Relaxed structures from a DFT study of Ti(cyclo[CCHCHCHCH]) adsorbed on Si-terminated C54-TiSi2(111) precovered with 8.8 Si per nm²

They can include metastable forms and reference structures, such as a clean host or a free molecule. Learned potentials proposed many of the starting structures, and made any amorphous part.

A slab (C5H4Si60Ti25), relaxed in rev-vdW-DF2 with the first 30 atoms held:
94
Lattice="11.8869 0 0 -3.2621 11.4608 0 0 0 25" pbc="T T F"
Si 0.07 2.651 6
Si 6.014 2.651 6
Si 2.945 6.471 6
Si 8.889 6.471 6
Si -0.123 10.292 6
Si 5.82 10.292 6
Si 3.042 1.896 6.934
Si 8.986 1.896 6.934
Si -0.026 5.716 6.934
Si 5.917 5.716 6.934
Si 2.849 9.536 6.934
Si 8.792 9.536 6.934
Ti 5.072 0.384 7.256
Ti 11.016 0.384 7.256
Ti 2.004 4.204 7.256
Ti 7.947 4.204 7.256
Ti -1.065 8.024 7.256
Ti 4.879 8.024 7.256
Ti -0.968 3.448 8.19
Ti 4.975 3.448 8.19
Ti 1.907 7.269 8.19
Ti 7.85 7.269 8.19
Ti -1.162 11.089 8.19
Ti 4.782 11.089 8.19
Si 1.062 1.936 8.512
Si 7.005 1.936 8.512
Si 3.937 5.757 8.512
Si 9.88 5.757 8.512
Si 0.868 9.577 8.512
Si 6.812 9.577 8.512
Si 4.025 1.192 9.423
Si 9.949 1.182 9.421
Si 0.945 5.001 9.424
Si 6.9 5.014 9.426
Si -2.123 8.819 9.437
Si 3.809 8.818 9.43
Si 2.92 3.441 9.705
Si 8.847 3.436 9.694
Si -0.148 7.254 9.721
Si 5.788 7.257 9.69
Si 2.725 11.065 9.703
Si 8.65 11.089 9.673
Si -0.043 2.641 10.669
Si 5.911 2.67 10.67
Si 2.843 6.466 10.709
Si 8.791 6.475 10.689
Si -0.195 10.302 10.701
Si 5.689 10.289 10.678
Ti 2.037 1.154 11.002
Ti 7.952 1.151 10.98
Ti -1.054 4.961 10.973
Ti 4.908 4.982 10.981
Ti 1.833 8.774 11.026
Ti 7.752 8.788 10.98
Ti 4.959 0.445 11.892
Ti 10.843 0.382 11.905
Ti 1.86 4.183 11.946
Ti 7.817 4.213 11.93
Ti 4.759 8.034 11.912
Ti -1.181 8.04 11.993
Si -2.278 10.391 12.03
Si 9.856 2.728 12.153
Si 3.941 2.77 12.176
Si 0.822 6.517 12.196
Si 6.804 6.555 12.16
Si 3.697 10.385 12.235
Si 0.907 1.845 13.146
Si 6.914 1.928 13.189
Si 3.894 5.769 13.181
Si 9.888 5.789 13.226
Si 6.717 9.585 13.157
Si 0.967 9.872 13.207
Si 8.798 0.443 13.544
Si -0.241 4.157 13.528
Si 8.563 8.093 13.54
Si 2.902 0.501 13.581
Si 5.747 4.271 13.555
Si 2.921 8.064 13.664
Si -1.463 9.65 14.203
Si 10.744 1.943 14.349
Si 1.739 5.551 14.273
Si 7.739 5.801 14.312
Si 4.828 2.013 14.36
Si 4.71 9.646 14.409
Ti 0.573 7.857 14.546
C -0.782 9.091 15.851
H -1.85 7.125 16.122
H 1.005 10.449 16.078
C 0.559 9.467 16.225
C -0.956 7.728 16.281
C 0.256 7.273 16.846
C 1.199 8.344 16.801
H 2.218 8.311 17.18
H 0.436 6.283 17.257

A slab (C5H4Si60Ti25), relaxed in rev-vdW-DF2 with the first 30 atoms held:
94
Lattice="11.8869 0 0 -3.2621 11.4608 0 0 0 25" pbc="T T F"
Si 0.07 2.651 6
Si 6.014 2.651 6
Si 2.945 6.471 6
Si 8.889 6.471 6
Si -0.123 10.292 6
Si 5.82 10.292 6
Si 3.042 1.896 6.934
Si 8.986 1.896 6.934
Si -0.026 5.716 6.934
Si 5.917 5.716 6.934
Si 2.849 9.536 6.934
Si 8.792 9.536 6.934
Ti 5.072 0.384 7.256
Ti 11.016 0.384 7.256
Ti 2.004 4.204 7.256
Ti 7.947 4.204 7.256
Ti -1.065 8.024 7.256
Ti 4.879 8.024 7.256
Ti -0.968 3.448 8.19
Ti 4.975 3.448 8.19
Ti 1.907 7.269 8.19
Ti 7.85 7.269 8.19
Ti -1.162 11.089 8.19
Ti 4.782 11.089 8.19
Si 1.062 1.936 8.512
Si 7.005 1.936 8.512
Si 3.937 5.757 8.512
Si 9.88 5.757 8.512
Si 0.868 9.577 8.512
Si 6.812 9.577 8.512
Si 4.027 1.177 9.443
Si 9.937 1.176 9.433
Si 0.941 4.995 9.42
Si 6.902 5.008 9.423
Si -2.115 8.835 9.43
Si 3.823 8.817 9.429
Si 2.916 3.433 9.689
Si 8.862 3.426 9.701
Si -0.168 7.254 9.693
Si 5.802 7.261 9.697
Si 2.73 11.07 9.726
Si 8.665 11.077 9.69
Si -0.054 2.654 10.67
Si 5.92 2.668 10.699
Si 2.815 6.444 10.653
Si 8.778 6.494 10.673
Si -0.219 10.301 10.687
Si 5.707 10.284 10.748
Ti 7.954 1.141 11.042
Ti 2.012 1.159 10.974
Ti -1.065 4.973 10.974
Ti 4.899 4.986 10.981
Ti 1.82 8.769 10.975
Ti 7.784 8.81 11.005
Ti 10.913 0.404 11.9
Ti 1.845 4.183 11.898
Ti 7.829 4.273 11.887
Ti -1.193 8.037 11.935
Ti 4.709 7.97 11.929
Ti 4.968 0.409 11.962
Si 0.834 6.521 12.137
Si 3.915 2.737 12.164
Si 9.84 2.762 12.214
Si 6.806 6.589 12.195
Si 3.667 10.328 12.227
Si -2.192 10.396 12.183
Si 3.773 5.654 13.142
Si 0.974 1.927 13.169
Si 9.793 5.734 13.19
Si 0.88 9.631 13.216
Si 6.855 9.655 13.246
Si 7.124 2.286 13.287
Si 9.025 0.486 13.539
Si -0.207 4.247 13.527
Si 2.575 7.936 13.478
Si 8.623 8.054 13.544
Si 2.849 0.464 13.568
Si 5.754 4.337 13.556
Si 4.664 9.179 14.213
Si 4.825 1.953 14.297
Si 1.724 5.739 14.344
Si -1.263 9.617 14.325
Si 10.837 2.008 14.4
Si 7.718 5.819 14.385
Ti 6.769 0.193 14.529
C 4.241 9.979 15.838
H 2.04 9.532 16.058
C 2.872 10.209 16.238
H 6.059 11.27 16.181
C 4.981 11.146 16.258
C 6.042 0.029 16.821
C 7.342 0.616 16.827
H 5.137 0.484 17.215
H 7.598 1.595 17.226
